Relaxed structures from a DFT study of ZrCp2 adsorbed on Si-terminated ZrSi2(021) (axes c < a < b)

They can include metastable forms and reference structures, such as a clean host or a free molecule. Learned potentials proposed many of the starting structures, and made any amorphous part.

A slab (10 C, 10 H, 60 Si and 31 Zr atoms), relaxed in rev-vdW-DF2 with the first 50 atoms held:
111
Lattice="12.395 0 0 -1.3933 12.3164 0 0 0 27.5" pbc="T T F"
Si 7.082 2.377 6
Si 4.324 4.841 6
Si 1.566 7.304 6
Si 11.204 9.767 6
Si 8.446 12.23 6
Si 2.045 2.289 6.352
Si 11.682 4.753 6.352
Si 8.925 7.216 6.352
Si 6.167 9.679 6.352
Si 3.409 12.143 6.352
Zr 0.223 0.25 7.045
Zr 9.861 2.713 7.045
Zr 7.103 5.177 7.045
Zr 4.345 7.64 7.045
Zr 1.588 10.103 7.045
Zr 7.454 0.019 7.301
Zr 4.696 2.482 7.301
Zr 1.939 4.946 7.301
Zr -0.819 7.409 7.301
Zr 8.818 9.872 7.301
Si 2.875 0.443 7.993
Si 0.117 2.906 7.993
Si 9.754 5.369 7.993
Si 6.997 7.833 7.993
Si 4.239 10.296 7.993
Si 10.233 0.355 8.345
Si 7.476 2.818 8.345
Si 4.718 5.282 8.345
Si 1.96 7.745 8.345
Si -0.797 10.208 8.345
Si 5.992 1.158 9.291
Si 3.235 3.621 9.291
Si 0.477 6.085 9.291
Si 10.114 8.548 9.291
Si 7.357 11.011 9.291
Si 0.956 1.07 9.642
Si 10.593 3.533 9.642
Si 7.835 5.997 9.642
Si 5.078 8.46 9.642
Si 2.32 10.923 9.642
Zr 8.771 1.494 10.335
Zr 6.014 3.957 10.335
Zr 3.256 6.421 10.335
Zr 0.499 8.884 10.335
Zr 10.136 11.347 10.335
Zr 3.607 1.263 10.591
Zr 0.849 3.726 10.591
Zr 10.487 6.189 10.591
Zr 7.729 8.653 10.591
Zr 4.971 11.116 10.591
Si 11.436 1.698 11.254
Si 8.671 4.162 11.266
Si 5.919 6.621 11.266
Si 3.159 9.091 11.254
Si 0.406 11.555 11.277
Si 6.399 1.621 11.669
Si 3.649 4.077 11.669
Si 0.889 6.549 11.651
Si 10.525 9.007 11.659
Si 7.772 11.472 11.651
Si 2.193 2.434 12.645
Si 11.824 4.917 12.597
Si 9.064 7.372 12.593
Si 6.314 9.838 12.597
Si 3.536 12.306 12.645
Si 9.505 2.28 12.972
Si 6.718 4.745 13.039
Si 3.955 7.238 12.972
Si 1.232 9.655 12.996
Si 10.82 12.163 12.996
Zr 7.656 0.229 13.636
Zr 2.124 5.17 13.636
Zr -0.637 7.6 13.641
Zr 8.988 10.075 13.641
Zr 4.888 2.697 13.674
Zr -0.235 2.525 13.835
Zr 3.899 9.903 13.835
Zr 2.505 0.029 13.888
Zr 9.415 4.978 13.854
Zr 6.646 7.452 13.854
Si -0.707 10.311 14.364
Si 10.387 0.556 14.542
Si 7.705 2.934 14.469
Si 4.807 5.524 14.469
Si 2.143 7.92 14.542
Si -0.409 5.093 14.94
Si 9.219 7.546 14.928
Si 6.471 10.02 14.94
Si 5.19 0.123 15.021
Si 2.297 2.707 15.021
H 5.794 3.716 16.073
H 0.72 0.082 16.325
H 1.356 10.584 16.309
Zr 3.694 1.359 16.953
C 5.371 3.239 16.956
C 1.186 11.365 17.049
C 0.128 12.31 17.058
H 6.866 1.631 17.381
H 3.603 4.539 17.388
C 5.97 2.172 17.679
C 4.244 3.711 17.683
C 1.629 0.765 18.248
C 1.952 11.547 18.234
H 2.822 10.961 18.523
H 0.952 1.561 18.551
C 5.21 1.978 18.854
C 4.142 2.93 18.857
C 2.721 0.253 18.995
H 5.412 1.24 19.626
H 3.388 3.044 19.631
H 3.03 0.589 19.981

A slab (10 C, 10 H, 60 Si and 31 Zr atoms), relaxed in rev-vdW-DF2 with the first 50 atoms held:
111
Lattice="12.395 0 0 -1.3933 12.3164 0 0 0 27.5" pbc="T T F"
Si 7.082 2.377 6
Si 4.324 4.841 6
Si 1.566 7.304 6
Si 11.204 9.767 6
Si 8.446 12.23 6
Si 2.045 2.289 6.352
Si 11.682 4.753 6.352
Si 8.925 7.216 6.352
Si 6.167 9.679 6.352
Si 3.409 12.143 6.352
Zr 0.223 0.25 7.045
Zr 9.861 2.713 7.045
Zr 7.103 5.177 7.045
Zr 4.345 7.64 7.045
Zr 1.588 10.103 7.045
Zr 7.454 0.019 7.301
Zr 4.696 2.482 7.301
Zr 1.939 4.946 7.301
Zr -0.819 7.409 7.301
Zr 8.818 9.872 7.301
Si 2.875 0.443 7.993
Si 0.117 2.906 7.993
Si 9.754 5.369 7.993
Si 6.997 7.833 7.993
Si 4.239 10.296 7.993
Si 10.233 0.355 8.345
Si 7.476 2.818 8.345
Si 4.718 5.282 8.345
Si 1.96 7.745 8.345
Si -0.797 10.208 8.345
Si 5.992 1.158 9.291
Si 3.235 3.621 9.291
Si 0.477 6.085 9.291
Si 10.114 8.548 9.291
Si 7.357 11.011 9.291
Si 0.956 1.07 9.642
Si 10.593 3.533 9.642
Si 7.835 5.997 9.642
Si 5.078 8.46 9.642
Si 2.32 10.923 9.642
Zr 8.771 1.494 10.335
Zr 6.014 3.957 10.335
Zr 3.256 6.421 10.335
Zr 0.499 8.884 10.335
Zr 10.136 11.347 10.335
Zr 3.607 1.263 10.591
Zr 0.849 3.726 10.591
Zr 10.487 6.189 10.591
Zr 7.729 8.653 10.591
Zr 4.971 11.116 10.591
Si 11.434 1.694 11.266
Si 8.675 4.164 11.254
Si 5.92 6.628 11.276
Si 3.163 9.088 11.254
Si 0.398 11.552 11.266
Si 6.404 1.622 11.65
Si 3.645 4.08 11.658
Si 0.892 6.546 11.651
Si 10.52 9.012 11.669
Si 7.772 11.467 11.669
Si 2.184 2.445 12.593
Si 11.83 4.912 12.597
Si 9.052 7.379 12.646
Si 6.315 9.825 12.644
Si 3.551 12.307 12.597
Si 9.47 2.311 12.973
Si 6.748 4.727 12.994
Si 3.939 7.235 12.996
Si 1.232 9.669 12.972
Si 10.839 12.134 13.04
Zr 7.64 0.244 13.635
Zr 4.879 2.674 13.641
Zr 2.109 5.148 13.642
Zr -0.619 7.619 13.637
Zr 9.009 10.086 13.675
Zr 9.415 4.976 13.837
Zr 3.885 9.915 13.834
Zr 2.536 0.051 13.853
Zr -0.234 2.525 13.853
Zr 6.626 7.42 13.884
Si 4.812 5.381 14.364
Si 10.323 0.597 14.469
Si 7.658 2.994 14.542
Si 2.113 7.946 14.542
Si -0.566 10.323 14.468
Si 5.107 0.167 14.94
Si 2.34 2.618 14.928
Si -0.408 5.093 14.94
Si 9.307 7.513 15.023
Si 6.417 10.098 15.02
H 9.932 11.091 16.064
H 4.857 7.449 16.296
H 6.893 5.646 16.37
C 9.497 10.626 16.949
C 5.644 7.385 17.047
Zr 7.809 8.757 16.954
C 6.703 6.442 17.089
H 10.978 9.013 17.405
H 7.737 11.946 17.353
C 10.084 9.564 17.689
C 8.369 11.115 17.662
C 5.719 8.189 18.219
C 7.441 6.661 18.285
H 5.032 8.991 18.482
H 8.307 6.088 18.61
C 8.252 10.349 18.843
C 9.313 9.391 18.861
C 6.795 7.7 19.005
H 9.503 8.661 19.645
H 7.492 10.479 19.61
H 7.078 8.063 19.988

A slab (10 C, 10 H, 60 Si and 31 Zr atoms), relaxed in rev-vdW-DF2 with the first 50 atoms held:
111
Lattice="12.395 0 0 -1.3933 12.3164 0 0 0 27.5" pbc="T T F"
Si 7.082 2.377 6
Si 4.324 4.841 6
Si 1.566 7.304 6
Si 11.204 9.767 6
Si 8.446 12.23 6
Si 2.045 2.289 6.352
Si 11.682 4.753 6.352
Si 8.925 7.216 6.352
Si 6.167 9.679 6.352
Si 3.409 12.143 6.352
Zr 0.223 0.25 7.045
Zr 9.861 2.713 7.045
Zr 7.103 5.177 7.045
Zr 4.345 7.64 7.045
Zr 1.588 10.103 7.045
Zr 7.454 0.019 7.301
Zr 4.696 2.482 7.301
Zr 1.939 4.946 7.301
Zr -0.819 7.409 7.301
Zr 8.818 9.872 7.301
Si 2.875 0.443 7.993
Si 0.117 2.906 7.993
Si 9.754 5.369 7.993
Si 6.997 7.833 7.993
Si 4.239 10.296 7.993
Si 10.233 0.355 8.345
Si 7.476 2.818 8.345
Si 4.718 5.282 8.345
Si 1.96 7.745 8.345
Si -0.797 10.208 8.345
Si 5.992 1.158 9.291
Si 3.235 3.621 9.291
Si 0.477 6.085 9.291
Si 10.114 8.548 9.291
Si 7.357 11.011 9.291
Si 0.956 1.07 9.642
Si 10.593 3.533 9.642
Si 7.835 5.997 9.642
Si 5.078 8.46 9.642
Si 2.32 10.923 9.642
Zr 8.771 1.494 10.335
Zr 6.014 3.957 10.335
Zr 3.256 6.421 10.335
Zr 0.499 8.884 10.335
Zr 10.136 11.347 10.335
Zr 3.607 1.263 10.591
Zr 0.849 3.726 10.591
Zr 10.487 6.189 10.591
Zr 7.729 8.653 10.591
Zr 4.971 11.116 10.591
Si 8.671 4.163 11.249
Si 11.429 1.694 11.293
Si 5.912 6.636 11.27
Si 3.174 9.083 11.266
Si 0.4 11.549 11.251
Si 6.406 1.625 11.659
Si 3.645 4.088 11.659
Si 0.895 6.545 11.658
Si 10.529 9.013 11.664
Si 7.769 11.468 11.688
Si 2.179 2.453 12.592
Si 11.829 4.906 12.593
Si 9.056 7.361 12.572
Si 3.538 12.29 12.568
Si 6.341 9.87 12.709
Si 9.472 2.259 13.043
Si 6.707 4.78 12.971
Si 3.964 7.212 13.011
Si 1.25 9.663 12.957
Si 10.803 12.136 13.075
Zr 4.876 2.686 13.636
Zr -0.635 7.609 13.636
Zr 7.593 0.245 13.659
Zr 2.122 5.151 13.653
Zr 9.03 10.035 13.679
Zr 2.514 0.052 13.824
Zr 9.407 4.964 13.827
Zr -0.222 2.532 13.863
Zr 6.639 7.461 13.87
Zr 3.911 9.9 13.866
Si 7.577 3.059 14.445
Si -0.548 10.319 14.429
Si 4.887 5.455 14.523
Si 2.114 7.936 14.522
Si 10.34 0.552 14.636
Si 5.036 0.143 14.889
Si 2.346 2.622 14.93
Si -0.415 5.089 14.931
Si 9.215 7.473 14.896
Si 6.484 10.037 15.146
H 10.076 9.497 16.055
H 6.88 1.394 16.181
H -1.259 11.849 16.835
C 9.779 10.072 16.929
Zr 7.927 11.74 16.979
C 7.383 1.019 17.065
H 8.957 2.571 17.398
C 10.38 11.28 17.372
H 4.785 11.516 17.569
C 8.454 1.667 17.736
C 5.591 12.201 17.822
H 8.277 8.705 17.872
C 8.869 9.617 17.922
C 9.834 11.582 18.639
C 8.711 0.938 18.92
C 8.917 10.545 18.987
C 6.414 12.152 18.97
H 11.495 0.119 19.256
H 9.453 1.186 19.674
H 6.339 11.42 19.769
H 8.372 10.471 19.922

A slab (60 Si and 30 Zr atoms), relaxed in rev-vdW-DF2 with the first 50 atoms held:
90
Lattice="12.395 0 0 -1.3933 12.3164 0 0 0 22.5" pbc="T T F"
Si 7.082 2.377 6
Si 4.324 4.841 6
Si 1.566 7.304 6
Si 11.204 9.767 6
Si 8.446 12.23 6
Si 2.045 2.289 6.352
Si 11.682 4.753 6.352
Si 8.925 7.216 6.352
Si 6.167 9.679 6.352
Si 3.409 12.143 6.352
Zr 0.223 0.25 7.045
Zr 9.861 2.713 7.045
Zr 7.103 5.177 7.045
Zr 4.345 7.64 7.045
Zr 1.588 10.103 7.045
Zr 7.454 0.019 7.301
Zr 4.696 2.482 7.301
Zr 1.939 4.946 7.301
Zr -0.819 7.409 7.301
Zr 8.818 9.872 7.301
Si 2.875 0.443 7.994
Si 0.117 2.906 7.994
Si 9.754 5.369 7.994
Si 6.997 7.833 7.994
Si 4.239 10.296 7.994
Si 10.233 0.355 8.345
Si 7.476 2.818 8.345
Si 4.718 5.282 8.345
Si 1.96 7.745 8.345
Si -0.797 10.208 8.345
Si 5.992 1.158 9.291
Si 3.235 3.621 9.291
Si 0.477 6.085 9.291
Si 10.114 8.548 9.291
Si 7.357 11.011 9.291
Si 0.956 1.07 9.642
Si 10.593 3.533 9.642
Si 7.835 5.997 9.642
Si 5.078 8.46 9.642
Si 2.32 10.923 9.642
Zr 8.771 1.494 10.335
Zr 6.014 3.957 10.335
Zr 3.256 6.421 10.335
Zr 0.499 8.884 10.335
Zr 10.136 11.347 10.335
Zr 3.607 1.263 10.591
Zr 0.849 3.726 10.591
Zr 10.487 6.189 10.591
Zr 7.729 8.653 10.591
Zr 4.971 11.116 10.591
Si 11.431 1.696 11.269
Si 8.673 4.159 11.269
Si 5.916 6.623 11.269
Si 3.158 9.086 11.269
Si 0.4 11.549 11.269
Si 6.408 1.624 11.663
Si 3.651 4.087 11.663
Si 0.893 6.55 11.663
Si 10.53 9.014 11.663
Si 7.773 11.477 11.663
Si 2.187 2.449 12.598
Si 11.824 4.912 12.598
Si 9.067 7.375 12.598
Si 6.309 9.838 12.597
Si 3.551 12.302 12.598
Si 9.48 2.288 13.012
Si 6.722 4.75 13.014
Si 3.965 7.214 13.012
Si 1.207 9.677 13.013
Si 10.844 12.141 13.013
Zr 7.635 0.222 13.652
Zr 4.877 2.685 13.652
Zr 2.12 5.149 13.652
Zr -0.638 7.612 13.652
Zr 9 10.075 13.652
Zr 2.529 0.057 13.871
Zr -0.229 2.52 13.87
Zr 9.409 4.983 13.87
Zr 6.652 7.446 13.87
Zr 3.894 9.91 13.87
Si 10.389 0.531 14.524
Si 7.633 2.993 14.525
Si 4.874 5.458 14.525
Si 2.118 7.919 14.524
Si -0.642 10.384 14.525
Si 5.104 0.164 14.934
Si 2.346 2.628 14.935
Si -0.411 5.09 14.934
Si 9.227 7.553 14.935
Si 6.469 10.017 14.934
